Relaxed structures from a DFT study of one Ne atom in amorphous SiOCN with 11% H (modelled as Si40O40N18C10H14)

They can include metastable forms, forms that only their symmetry keeps from distorting, and reference structures, such as a clean host or a free molecule. Many lattices were held, and may come from another functional. Learned potentials proposed many of the starting structures, and made any amorphous part.

A cell of the film with one added Ne (10 C, 14 H, 18 N, 1 Ne, 40 O and 40 Si atoms), relaxed in r2SCAN+rVV10:
123
Lattice="11.2097 -0.1051 0.1623 -0.1026 11.5566 -0.0833 0.1609 -0.0828 11.475" pbc="T T T"
Si 4.414 4.338 0.144
H 6.246 1.793 0.167
Si 5.138 7.046 0.178
C 6.138 0.712 0.356
O 10.263 9.034 0.44
Si 0.53 9.81 0.434
O 11.197 1.136 0.498
Si 3.44 9.252 0.479
Si 8.214 7.188 0.593
N 1.827 8.696 0.61
C 6.68 6.145 0.731
Si 7.909 0.306 0.939
Si 4.33 0.558 0.949
H 0.285 3.709 1.03
O 4.486 8.18 1.124
O 8.796 1.655 1.299
O 3.816 10.605 1.318
H 1.668 8.127 1.443
Si 10.384 1.658 1.774
N 0.022 3.229 1.887
N 4.837 4.231 1.886
O 0.496 10.39 1.985
O 8.851 7.18 2.052
O 4.055 1.674 2.164
O 7.772 10.913 2.188
Si 6.14 5.332 2.282
N 7.612 4.618 2.835
Si 4.483 3.003 3.095
Si 8.742 5.929 3.07
N 10.479 0.714 3.191
O 10.155 5.228 3.172
O 5.782 6.454 3.442
Si 11.171 4.018 3.469
Si 10.867 10.682 3.474
O 6.866 8.887 3.557
Si 7.89 10.144 3.606
O 5.936 2.774 3.831
O 8.386 2.049 3.935
O 1.137 5.037 3.933
H 0.744 7.921 3.855
N 9.536 9.604 3.869
Si 7.436 3.358 3.996
Ne 3.432 8.966 4.129
Si 6.672 7.489 4.358
Si 9.847 1.608 4.483
H 2.364 2.99 4.523
O 10.743 2.955 4.629
C 8.417 6.846 4.574
C 3.402 3.288 4.726
O 0.558 10.902 4.722
C 0.265 7.696 4.819
Si 9.671 8.201 4.927
O 7.409 11.019 4.918
H 3.807 2.43 5.296
Si 0.595 5.905 5.258
N 7.879 4.035 5.5
H 0.768 8.35 5.547
O 5.878 7.794 5.734
Si 8.694 5.537 5.78
N 9.787 0.609 5.865
O 4.1 5.964 6.003
Si 3.178 4.622 6.174
N 10.356 5.237 6.185
Si 8.195 0.181 6.298
O 1.736 5.423 6.309
Si 11.281 -0.124 6.37
O 9.164 8.644 6.429
O 7.393 1.564 6.643
O 0.815 1.278 6.827
Si 4.841 7.172 6.81
Si 7.764 3.127 6.947
O 7.934 6.109 7.061
O 0.043 10.419 7.312
O 4.115 8.426 7.547
O 8.244 10.795 7.526
O 3.329 3.838 7.636
H 3.285 11.324 7.594
Si 10.498 4.47 7.718
H 1.578 7.626 7.811
Si 8.618 9.229 7.832
N 9.187 3.371 7.901
N 6.558 3.866 7.926
O 0.555 3.638 7.964
O 5.499 6.344 8.018
Si 6.879 5.543 8.13
Si 0.607 2.04 8.268
O 7.178 8.709 8.436
N 3.148 10.857 8.482
C 1.635 8.3 8.672
Si 3.272 9.173 8.748
Si 0.287 9.553 8.731
O 10.551 5.7 8.813
O 4.763 2.1 8.996
Si 3.311 2.903 9.003
N 2.066 1.705 9.065
C 9.794 8.684 9.189
Si 6.155 2.869 9.263
O 7.505 1.917 9.429
N 10.414 1.525 9.453
Si 9.013 2.6 9.464
C 7.749 6.169 9.569
Si 9.538 6.713 9.564
H 1.492 7.682 9.572
Si 2.49 0.203 9.836
Si 7.031 7.844 9.796
O 5.506 7.695 10.227
C 0.765 10.742 10.202
O 3.719 9.366 10.338
N 5.997 3.889 10.638
Si 10.677 0.324 10.69
H 6.26 0.197 10.815
C 3.092 3.591 10.752
N 8.807 3.763 10.755
H 2.396 4.44 10.759
Si 9.26 9.409 10.844
Si 7.416 4.866 10.862
H 9.66 4.244 11.043
O 3.44 0.649 11.133
N 9.053 11.105 11.062
H 2.594 2.754 11.242
O 9.683 6.497 11.206
N 7.856 8.514 11.22
O 4.179 5.834 11.456

A cell of the film with one added Ne (10 C, 14 H, 18 N, 1 Ne, 40 O and 40 Si atoms), relaxed in r2SCAN+rVV10:
123
Lattice="11.2097 -0.1051 0.1623 -0.1026 11.5566 -0.0833 0.1609 -0.0828 11.475" pbc="T T T"
H 6.265 1.787 0.185
Si 4.428 4.325 0.159
Si 5.148 7.033 0.191
C 6.155 0.706 0.37
O 0 1.229 0.356
O 10.279 9.021 0.455
Si 3.459 9.248 0.493
Si 0.542 9.807 0.451
Si 8.224 7.178 0.611
N 1.845 8.703 0.631
Ne 0.836 5.956 0.66
C 6.69 6.134 0.748
Si 7.922 0.296 0.956
Si 4.349 0.549 0.962
H 0.319 3.679 1.051
O 4.495 8.166 1.138
O 8.81 1.645 1.317
O 3.846 10.596 1.334
H 1.689 8.148 1.474
Si 10.396 1.645 1.794
N 0.037 3.214 1.909
N 4.849 4.221 1.902
O 0.503 10.384 2.003
O 8.867 7.163 2.068
O 4.071 1.664 2.177
O 7.784 10.903 2.206
Si 6.151 5.322 2.298
N 7.623 4.608 2.851
Si 4.496 2.992 3.111
Si 8.754 5.916 3.089
N 10.49 0.702 3.213
O 10.163 5.209 3.199
Si 11.188 4.006 3.487
O 5.797 6.444 3.458
Si 10.878 10.671 3.494
O 6.88 8.877 3.575
Si 7.903 10.134 3.624
O 5.95 2.761 3.847
O 1.151 5.031 3.948
H 0.768 7.925 3.892
N 9.548 9.592 3.888
O 8.404 2.042 3.953
Si 7.449 3.349 4.014
Si 6.684 7.479 4.376
Si 9.862 1.6 4.504
H 2.377 2.973 4.537
C 8.429 6.835 4.591
O 10.764 2.943 4.651
C 3.415 3.273 4.742
O 0.569 10.893 4.741
C 0.277 7.687 4.847
Si 9.682 8.191 4.946
O 7.423 11.009 4.936
H 3.82 2.414 5.31
Si 0.607 5.893 5.277
N 7.89 4.026 5.517
H 0.767 8.335 5.59
O 5.884 7.782 5.75
Si 8.707 5.526 5.797
N 9.801 0.6 5.885
O 4.111 5.947 6.02
Si 3.189 4.604 6.191
N 10.368 5.227 6.205
Si 8.208 0.171 6.316
O 1.746 5.405 6.327
Si 11.294 -0.135 6.389
O 9.172 8.635 6.446
O 7.41 1.556 6.659
O 0.828 1.267 6.847
Si 4.849 7.157 6.826
Si 7.779 3.118 6.964
O 7.946 6.099 7.078
O 0.06 10.406 7.33
O 8.256 10.787 7.545
O 4.119 8.407 7.565
H 3.238 11.296 7.595
O 3.343 3.82 7.652
Si 10.512 4.459 7.738
H 1.585 7.604 7.845
N 9.201 3.361 7.92
N 6.571 3.855 7.944
Si 8.628 9.22 7.85
O 0.568 3.627 7.986
O 5.51 6.332 8.034
Si 6.89 5.532 8.146
Si 0.621 2.029 8.287
O 7.188 8.701 8.454
N 3.157 10.841 8.497
C 1.645 8.285 8.7
O 10.565 5.689 8.835
Si 3.282 9.159 8.766
Si 0.298 9.541 8.751
O 4.782 2.083 9.011
Si 3.329 2.883 9.018
N 2.081 1.69 9.082
C 9.805 8.674 9.206
Si 6.171 2.857 9.279
O 7.521 1.906 9.446
N 10.428 1.515 9.472
Si 9.028 2.591 9.482
C 7.759 6.159 9.585
Si 9.547 6.703 9.579
H 1.5 7.675 9.605
Si 7.043 7.835 9.814
Si 2.502 0.188 9.853
O 5.518 7.685 10.242
C 0.775 10.733 10.219
O 3.735 9.361 10.353
Si 10.689 0.314 10.708
N 6.012 3.876 10.655
H 6.279 0.194 10.828
C 3.112 3.57 10.766
N 8.82 3.753 10.773
H 2.415 4.415 10.765
Si 7.429 4.855 10.878
Si 9.273 9.398 10.862
O 3.455 0.632 11.148
H 9.673 4.231 11.067
N 9.067 11.094 11.082
O 9.689 6.487 11.22
N 7.868 8.505 11.239
H 2.612 2.735 11.259
O 4.191 5.82 11.466

A cell of the film with one added Ne (10 C, 14 H, 18 N, 1 Ne, 40 O and 40 Si atoms), relaxed in r2SCAN+rVV10:
123
Lattice="11.2097 -0.1051 0.1623 -0.1026 11.5566 -0.0833 0.1609 -0.0828 11.475" pbc="T T T"
H 6.233 1.833 0.149
Si 4.403 4.379 0.126
Si 5.126 7.088 0.157
C 6.126 0.752 0.338
O 10.249 9.079 0.427
Si 0.516 9.854 0.418
O 11.183 1.179 0.482
Si 3.425 9.294 0.46
Si 8.202 7.23 0.576
N 1.812 8.738 0.587
C 6.668 6.188 0.714
Si 7.897 0.348 0.922
Si 4.319 0.598 0.93
H 0.269 3.751 1.012
O 4.468 8.219 1.104
O 8.783 1.698 1.284
O 3.803 10.646 1.301
H 1.649 8.155 1.409
Si 10.371 1.701 1.759
N 0.011 3.271 1.871
N 4.825 4.274 1.869
O 8.839 7.22 2.036
O 0.485 10.436 1.968
O 4.044 1.717 2.144
O 7.761 10.956 2.171
Si 6.128 5.375 2.265
N 7.6 4.661 2.817
Si 4.472 3.044 3.078
Si 8.73 5.971 3.055
N 10.469 0.757 3.177
O 10.141 5.266 3.159
O 5.773 6.498 3.423
Si 11.162 4.061 3.453
O 6.856 8.932 3.541
Si 10.857 10.725 3.459
Si 7.88 10.187 3.59
O 5.927 2.813 3.812
O 8.381 2.096 3.919
O 1.126 5.086 3.913
H 0.754 7.988 3.869
N 9.526 9.647 3.853
Si 7.425 3.402 3.98
Si 6.66 7.533 4.342
Si 9.84 1.653 4.468
H 2.354 3.025 4.505
O 10.74 2.997 4.615
C 8.405 6.89 4.558
C 3.391 3.325 4.709
O 0.546 10.948 4.706
Ne 3.776 10.999 4.748
C 0.256 7.742 4.817
Si 9.66 8.245 4.912
O 7.399 11.064 4.901
Si 0.584 5.947 5.242
H 3.797 2.467 5.278
N 7.865 4.08 5.483
H 0.738 8.383 5.57
O 5.86 7.837 5.715
Si 8.682 5.58 5.763
N 9.777 0.655 5.85
O 4.088 6 5.989
Si 3.166 4.657 6.157
N 10.344 5.28 6.168
Si 8.184 0.225 6.281
O 1.723 5.457 6.292
Si 11.27 -0.081 6.355
O 9.15 8.689 6.412
O 7.383 1.609 6.624
O 0.806 1.321 6.812
Si 4.826 7.212 6.793
Si 7.753 3.171 6.93
O 7.923 6.152 7.045
O 0.033 10.463 7.297
O 4.097 8.464 7.529
O 8.232 10.841 7.51
O 3.318 3.875 7.62
H 3.228 11.356 7.565
Si 10.487 4.512 7.702
H 1.563 7.666 7.797
Si 8.605 9.274 7.816
N 9.176 3.414 7.885
N 6.546 3.909 7.911
O 0.543 3.681 7.951
O 5.488 6.388 8.002
Si 6.867 5.586 8.114
Si 0.596 2.083 8.253
O 7.166 8.754 8.42
N 3.134 10.897 8.464
C 1.621 8.341 8.658
Si 3.257 9.214 8.731
Si 0.274 9.596 8.716
O 10.539 5.744 8.797
O 4.753 2.14 8.982
Si 3.3 2.941 8.987
N 2.054 1.745 9.05
Si 6.145 2.911 9.246
C 9.781 8.728 9.173
N 10.403 1.568 9.436
O 7.495 1.959 9.412
Si 9.002 2.643 9.446
Si 9.526 6.757 9.547
C 7.736 6.212 9.553
H 1.477 7.724 9.559
Si 2.477 0.243 9.82
Si 7.02 7.888 9.78
O 5.495 7.741 10.209
C 0.751 10.785 10.186
O 3.707 9.412 10.32
N 5.988 3.928 10.623
Si 10.664 0.367 10.673
C 3.082 3.628 10.737
N 8.796 3.805 10.738
H 2.384 4.476 10.745
H 6.25 0.236 10.798
Si 7.405 4.908 10.845
Si 9.247 9.453 10.828
H 9.649 4.287 11.025
N 9.04 11.148 11.046
O 3.43 0.688 11.114
H 2.586 2.791 11.227
O 9.672 6.54 11.188
N 7.844 8.557 11.205
O 4.17 5.874 11.431

A cell of the film with one added Ne (10 C, 14 H, 18 N, 1 Ne, 40 O and 40 Si atoms), relaxed in r2SCAN+rVV10:
123
Lattice="11.5978 0.2171 0.1081 0.2184 11.4868 0.0479 0.108 0.0469 11.7764" pbc="T T T"
Si 4.705 10.048 0.138
O 9.197 3.124 0.216
Si 2.889 4.271 0.164
Si 7.197 6.741 0.248
N 6.417 10.642 0.155
O 1.502 5.123 0.371
Si 4.391 6.977 0.352
O 4.786 1.926 0.673
N 8.31 5.56 0.786
O 11.509 2.35 0.934
Si 6.098 2.789 1.064
O 5.85 6.931 1.158
O 3.054 7.172 1.195
O 7.158 1.569 1.365
Si 0.542 5.588 1.618
O 4.064 9.769 1.612
Si 7.12 11.446 1.583
O 3.221 3.761 1.673
O 11.724 7.387 1.769
N 10.851 4.694 2
O 8.621 10.896 2.047
Si 9.179 5.122 2.188
O 5.811 3.839 2.296
Si 11.377 3.083 2.426
O 8.392 3.822 2.799
Si 2.79 6.891 2.759
O 10.841 9.473 2.858
O 6.134 11.256 2.87
O 1.245 2.809 3.039
Si 0.377 8.11 3.007
O 8.175 8.605 3.041
Si 2.434 3.938 3.073
C 1.616 5.531 3.089
Si 9.254 9.842 3.109
N 2.112 8.448 3.213
Si 3.529 9.534 3.16
O 4.626 1.964 3.329
O 9.264 6.327 3.266
O 4.257 6.447 3.274
H 2.488 0.397 3.421
H 5.875 9.218 3.519
O 10.368 2.464 3.551
Si 5.085 3.463 3.716
Si 4.854 0.475 3.862
Si 8.238 7.3 4.033
C 3.389 11.178 3.956
Si 8.901 2.998 4.114
C 5.035 8.858 4.121
N 3.595 4.078 4.327
N 6.848 6.37 4.435
Si 5.247 7.073 4.404
H 8.017 0.673 4.478
O 11.652 7.446 4.506
Si 0.787 5.769 4.684
O 9.357 10.353 4.671
C 8.145 1.592 5.045
N 6.156 3.596 5.044
H 3.074 11.062 5
H 5.102 9.387 5.082
O 5.542 0.746 5.323
N 8.759 4.277 5.314
O 11.407 4.773 5.288
O 8.829 7.945 5.389
Si 7.177 4.96 5.516
Si 3.503 5.101 5.742
H 8.939 1.365 5.774
Si 6.494 2.012 5.793
O 1.974 5.705 5.833
N 4.536 6.492 5.858
Si 9.384 9.361 5.97
Si 10.099 4.65 6.258
H 11.799 8.748 6.39
O 9.884 6.129 6.807
O 6.505 8.126 6.92
O 3.994 4.198 7.008
C 10.883 8.888 6.966
O 8.323 9.941 7.088
Si 5.542 6.83 7.198
N 6.097 2.345 7.436
C 6.714 5.369 7.354
O 10.188 3.533 7.462
Si 5.477 3.966 7.696
H 11.077 9.635 7.748
Si 10.346 7.304 7.835
Si 7.551 8.813 7.983
H 0.641 5.757 8.257
O 4.74 7.313 8.549
N 11.483 6.457 8.848
C 8.769 7.63 8.77
Si 6.658 1.657 8.926
Si 9.518 3.229 8.94
Si 7.822 5.969 8.916
O 8.104 2.431 9.01
O 5.133 4.151 9.257
O 7.378 11.646 9.263
N 6.606 9.256 9.366
H 9.768 10.575 9.712
C 9.044 4.829 9.75
Si 5.599 7.932 9.822
H 10.462 1.297 9.87
O 5.368 1.72 9.911
N 10.682 2.292 9.881
H 2.605 3.034 9.999
Si 10.637 5.754 10.163
C 6.606 6.385 10.317
Si 7.38 10.454 10.385
Si 9.213 8.236 10.537
C 9.251 10.087 10.543
Si 5.609 4.874 10.611
N 3.005 2.885 10.926
O 11.377 4.526 10.938
Si 4.201 1.597 11.043
O 10.343 7.135 11.019
H 2.946 11.219 11.021
Ne 1.301 8.837 11.086
N 4.677 8.479 11.15
N 3.938 11.408 11.158
Si 10.836 3.043 11.418
Si 8.31 4.313 11.408
N 4.228 5.435 11.443
N 6.675 3.786 11.474
H 9.645 10.459 11.497
O 8.1 8.172 11.764

A cell of the film with one added Ne (10 C, 14 H, 18 N, 1 Ne, 40 O and 40 Si atoms), relaxed in r2SCAN+rVV10:
123
Lattice="11.5978 0.2171 0.1081 0.2184 11.4868 0.0479 0.108 0.0469 11.7764" pbc="T T T"
O 9.176 3.057 0.121
Si 4.7 10.039 0.148
Si 2.886 4.263 0.173
Si 7.198 6.719 0.242
N 6.408 10.637 0.161
O 1.509 5.127 0.38
Si 4.392 6.965 0.362
O 4.78 1.912 0.678
N 8.318 5.53 0.767
O 11.506 2.356 0.931
Si 6.091 2.781 1.066
O 5.855 6.907 1.16
O 3.055 7.163 1.205
O 7.149 1.562 1.374
Si 0.532 5.575 1.623
O 4.054 9.76 1.619
Si 7.113 11.438 1.591
O 3.2 3.732 1.676
O 11.717 7.375 1.771
N 10.842 4.68 2.017
O 8.611 10.89 2.064
Si 9.171 5.106 2.183
O 5.797 3.831 2.297
Si 11.369 3.071 2.432
O 8.387 3.798 2.78
Si 2.781 6.877 2.767
O 10.834 9.463 2.857
O 6.124 11.245 2.877
Si 0.367 8.1 3.009
O 1.232 2.793 3.056
Si 2.422 3.923 3.081
C 1.603 5.517 3.095
O 8.164 8.602 3.056
Si 9.249 9.834 3.119
N 2.103 8.435 3.219
Si 3.519 9.521 3.166
O 4.619 1.951 3.33
O 9.243 6.318 3.252
O 4.249 6.432 3.28
H 2.473 0.384 3.436
O 10.357 2.443 3.549
H 5.865 9.206 3.519
Si 5.075 3.451 3.718
Si 4.843 0.464 3.868
Si 8.229 7.289 4.035
C 3.378 11.165 3.965
Si 8.887 2.977 4.105
C 5.027 8.846 4.123
N 3.586 4.064 4.33
N 6.84 6.359 4.439
Si 5.239 7.062 4.408
H 7.989 0.654 4.467
O 11.64 7.438 4.509
Si 0.779 5.765 4.696
O 9.367 10.334 4.684
C 8.127 1.572 5.033
N 6.146 3.584 5.045
H 3.068 11.045 5.01
H 5.098 9.375 5.083
O 5.524 0.738 5.333
N 8.749 4.255 5.302
O 11.388 4.79 5.324
O 8.839 7.918 5.391
Si 7.17 4.947 5.516
Si 3.496 5.091 5.743
Ne 11.607 0.649 5.812
H 8.923 1.339 5.758
Si 6.485 2.001 5.795
O 1.979 5.708 5.822
N 4.529 6.483 5.862
Si 9.384 9.336 5.979
Si 10.075 4.616 6.276
H 11.797 8.714 6.404
O 9.768 6.061 6.876
O 6.492 8.122 6.921
O 3.988 4.182 7.006
C 10.88 8.844 6.979
O 8.32 9.926 7.086
Si 5.533 6.823 7.2
N 6.103 2.34 7.44
O 10.156 3.456 7.446
C 6.702 5.361 7.354
Si 5.471 3.959 7.697
Si 10.316 7.259 7.833
H 11.062 9.582 7.773
Si 7.538 8.808 7.988
O 4.73 7.307 8.553
N 11.456 6.364 8.795
C 8.748 7.628 8.774
Si 6.645 1.649 8.936
Si 9.497 3.208 8.94
Si 7.809 5.968 8.906
H 0.782 6.534 8.873
O 8.07 2.446 9.076
H 11.557 2.154 9.326
O 5.115 4.142 9.257
O 7.36 11.636 9.258
N 6.591 9.252 9.37
C 9.036 4.831 9.727
Si 5.592 7.924 9.828
H 9.763 10.617 9.758
O 5.344 1.707 9.908
N 10.702 2.308 9.856
H 2.75 3.108 9.95
Si 10.61 5.753 10.175
C 6.595 6.373 10.315
Si 7.373 10.45 10.387
Si 9.207 8.24 10.538
Si 5.598 4.865 10.61
C 9.237 10.088 10.557
N 3.005 2.887 10.914
O 11.338 4.576 11.031
O 10.356 7.153 11.024
Si 4.193 1.586 11.051
H 2.926 11.216 11.067
N 4.672 8.468 11.16
N 3.923 11.399 11.172
Si 10.84 3.044 11.408
Si 8.302 4.291 11.38
N 4.22 5.426 11.448
N 6.662 3.776 11.472
H 9.61 10.448 11.524
O 8.098 8.151 11.768

A cell of the film with one added Ne (10 C, 14 H, 18 N, 1 Ne, 40 O and 40 Si atoms), relaxed in r2SCAN+rVV10:
123
Lattice="11.5978 0.2171 0.1081 0.2184 11.4868 0.0479 0.108 0.0469 11.7764" pbc="T T T"
O 9.172 3.059 0.123
Si 4.694 10.041 0.148
Si 2.882 4.265 0.175
Si 7.194 6.721 0.244
N 6.403 10.638 0.162
O 1.504 5.129 0.382
Si 4.388 6.967 0.364
O 4.775 1.914 0.681
N 8.314 5.532 0.769
O 11.501 2.357 0.934
Si 6.086 2.783 1.068
O 5.851 6.913 1.163
O 3.05 7.164 1.206
O 7.144 1.564 1.376
Si 0.528 5.576 1.625
O 4.049 9.76 1.62
Si 7.108 11.44 1.592
O 3.197 3.735 1.679
O 11.711 7.375 1.773
N 10.838 4.68 2.02
O 8.607 10.892 2.065
Si 9.167 5.107 2.186
O 5.794 3.833 2.299
Si 11.365 3.071 2.435
O 8.384 3.797 2.782
Si 2.776 6.878 2.768
O 10.83 9.465 2.857
O 6.12 11.246 2.878
Si 0.363 8.101 3.009
O 1.229 2.795 3.056
Si 2.418 3.926 3.083
C 1.598 5.519 3.097
O 8.159 8.603 3.057
Si 9.245 9.835 3.12
N 2.098 8.437 3.219
Si 3.514 9.523 3.167
O 4.615 1.953 3.333
O 9.238 6.319 3.254
O 4.244 6.435 3.282
H 2.473 0.387 3.429
H 5.86 9.209 3.524
O 10.354 2.444 3.553
Si 5.071 3.453 3.72
Si 4.839 0.466 3.87
Si 8.223 7.29 4.036
C 3.374 11.168 3.964
Si 8.884 2.978 4.108
C 5.021 8.848 4.126
N 3.582 4.067 4.333
N 6.835 6.36 4.44
Si 5.234 7.064 4.41
H 7.991 0.654 4.474
O 11.636 7.441 4.51
Si 0.775 5.768 4.699
O 9.363 10.333 4.685
C 8.126 1.574 5.039
N 6.142 3.585 5.048
H 3.059 11.051 5.008
H 5.089 9.377 5.087
O 5.521 0.739 5.333
N 8.745 4.258 5.304
O 11.383 4.794 5.327
O 8.833 7.918 5.393
Si 7.165 4.949 5.518
Si 3.492 5.094 5.746
H 8.922 1.346 5.765
Si 6.481 2.002 5.798
O 1.974 5.711 5.825
N 4.524 6.484 5.864
Si 9.378 9.336 5.98
Si 10.069 4.619 6.279
H 11.791 8.714 6.406
O 9.761 6.063 6.879
O 6.487 8.124 6.924
O 3.984 4.185 7.009
C 10.873 8.845 6.981
O 8.314 9.927 7.087
Si 5.528 6.825 7.203
N 6.098 2.341 7.443
O 10.152 3.461 7.449
C 6.698 5.363 7.357
Si 5.467 3.961 7.699
Si 10.31 7.261 7.835
H 11.055 9.584 7.774
Si 7.533 8.81 7.99
O 4.725 7.308 8.556
N 11.451 6.366 8.797
C 8.743 7.631 8.777
Si 6.641 1.651 8.939
Si 9.493 3.21 8.943
Si 7.805 5.97 8.909
H 0.775 6.539 8.872
O 8.066 2.449 9.077
H 11.554 2.158 9.33
O 5.111 4.144 9.26
O 7.357 11.639 9.26
N 6.587 9.254 9.373
C 9.032 4.834 9.73
Si 5.588 7.926 9.83
H 9.762 10.619 9.762
O 5.34 1.709 9.911
N 10.697 2.31 9.858
H 2.745 3.111 9.953
Si 10.606 5.755 10.177
C 6.591 6.376 10.318
Si 7.369 10.453 10.39
Si 9.204 8.243 10.541
Si 5.595 4.867 10.613
C 9.234 10.09 10.56
N 3.001 2.89 10.916
O 11.333 4.578 11.034
O 10.354 7.156 11.026
Si 4.189 1.588 11.053
H 2.921 11.219 11.07
N 4.666 8.47 11.161
N 3.917 11.402 11.174
Si 10.836 3.046 11.411
Si 8.298 4.293 11.383
Ne 1.273 9.163 11.371
N 6.658 3.778 11.475
N 4.218 5.428 11.452
H 9.606 10.449 11.528
O 8.095 8.153 11.771

A cell of the film with one added Ne (10 C, 14 H, 18 N, 1 Ne, 40 O and 40 Si atoms), relaxed in r2SCAN+rVV10:
123
Lattice="11.5978 0.2171 0.1081 0.2184 11.4868 0.0479 0.108 0.0469 11.7764" pbc="T T T"
O 9.174 3.056 0.121
Si 4.7 10.037 0.146
Si 2.885 4.261 0.173
Si 7.196 6.718 0.242
N 6.408 10.635 0.161
O 1.508 5.124 0.38
Si 4.39 6.964 0.362
O 4.78 1.907 0.679
N 8.316 5.53 0.767
O 11.505 2.359 0.931
Si 6.089 2.779 1.066
Ne 1.096 10.762 1.069
O 5.853 6.906 1.161
O 3.054 7.163 1.205
O 7.149 1.561 1.374
Si 0.532 5.574 1.623
O 4.054 9.76 1.618
Si 7.113 11.437 1.59
O 3.2 3.73 1.675
O 11.718 7.374 1.771
N 10.841 4.681 2.019
O 8.612 10.888 2.063
Si 9.169 5.106 2.183
O 5.797 3.83 2.296
Si 11.368 3.071 2.432
O 8.387 3.797 2.78
Si 2.78 6.876 2.767
O 10.827 9.454 2.864
O 6.126 11.243 2.878
Si 0.366 8.096 3.011
O 1.231 2.792 3.054
Si 2.422 3.922 3.08
C 1.603 5.515 3.095
O 8.156 8.601 3.057
Si 9.244 9.831 3.121
N 2.102 8.433 3.22
Si 3.517 9.52 3.164
O 4.62 1.949 3.33
O 9.24 6.319 3.25
O 4.247 6.431 3.28
H 2.477 0.385 3.427
H 5.863 9.201 3.516
O 10.357 2.443 3.55
Si 5.075 3.449 3.717
Si 4.844 0.462 3.868
Si 8.225 7.287 4.035
C 3.378 11.165 3.961
Si 8.887 2.977 4.105
C 5.025 8.844 4.122
N 3.586 4.063 4.329
N 6.837 6.357 4.439
Si 5.237 7.061 4.408
H 7.992 0.653 4.468
O 11.64 7.434 4.51
Si 0.779 5.761 4.697
O 9.359 10.333 4.686
C 8.128 1.572 5.035
N 6.146 3.582 5.045
H 3.064 11.047 5.005
H 5.098 9.376 5.081
O 5.524 0.736 5.332
N 8.748 4.256 5.302
O 11.386 4.788 5.325
O 8.835 7.916 5.391
Si 7.168 4.946 5.516
Si 3.496 5.089 5.743
H 8.925 1.341 5.759
Si 6.485 2 5.795
O 1.978 5.704 5.823
N 4.527 6.481 5.862
Si 9.379 9.334 5.979
Si 10.073 4.616 6.276
H 11.793 8.713 6.402
O 9.766 6.061 6.875
O 6.49 8.121 6.921
O 3.988 4.18 7.005
C 10.876 8.843 6.978
O 8.316 9.924 7.087
Si 5.531 6.822 7.2
N 6.103 2.339 7.441
O 10.155 3.457 7.446
C 6.701 5.36 7.354
Si 5.471 3.958 7.697
Si 10.314 7.259 7.833
H 11.057 9.582 7.771
Si 7.535 8.807 7.988
O 4.727 7.305 8.554
N 11.454 6.365 8.796
C 8.746 7.628 8.774
Si 6.646 1.649 8.936
Si 9.497 3.208 8.941
Si 7.807 5.967 8.906
H 0.779 6.535 8.873
O 8.072 2.443 9.076
H 11.56 2.161 9.328
O 5.112 4.143 9.257
O 7.357 11.635 9.257
N 6.589 9.251 9.371
C 9.034 4.831 9.727
Si 5.59 7.923 9.828
H 9.761 10.616 9.757
O 5.347 1.711 9.908
N 10.703 2.309 9.856
H 2.759 3.111 9.947
Si 10.607 5.753 10.175
C 6.594 6.372 10.315
Si 7.371 10.449 10.387
Si 9.205 8.24 10.538
Si 5.597 4.864 10.61
C 9.235 10.088 10.556
N 3.006 2.886 10.913
Si 4.195 1.584 11.05
O 11.335 4.578 11.033
O 10.354 7.154 11.024
H 2.936 11.209 11.042
N 4.67 8.467 11.159
N 3.929 11.396 11.162
Si 10.838 3.046 11.408
Si 8.3 4.29 11.38
N 4.219 5.426 11.448
N 6.66 3.775 11.472
H 9.608 10.448 11.523
O 8.096 8.151 11.768
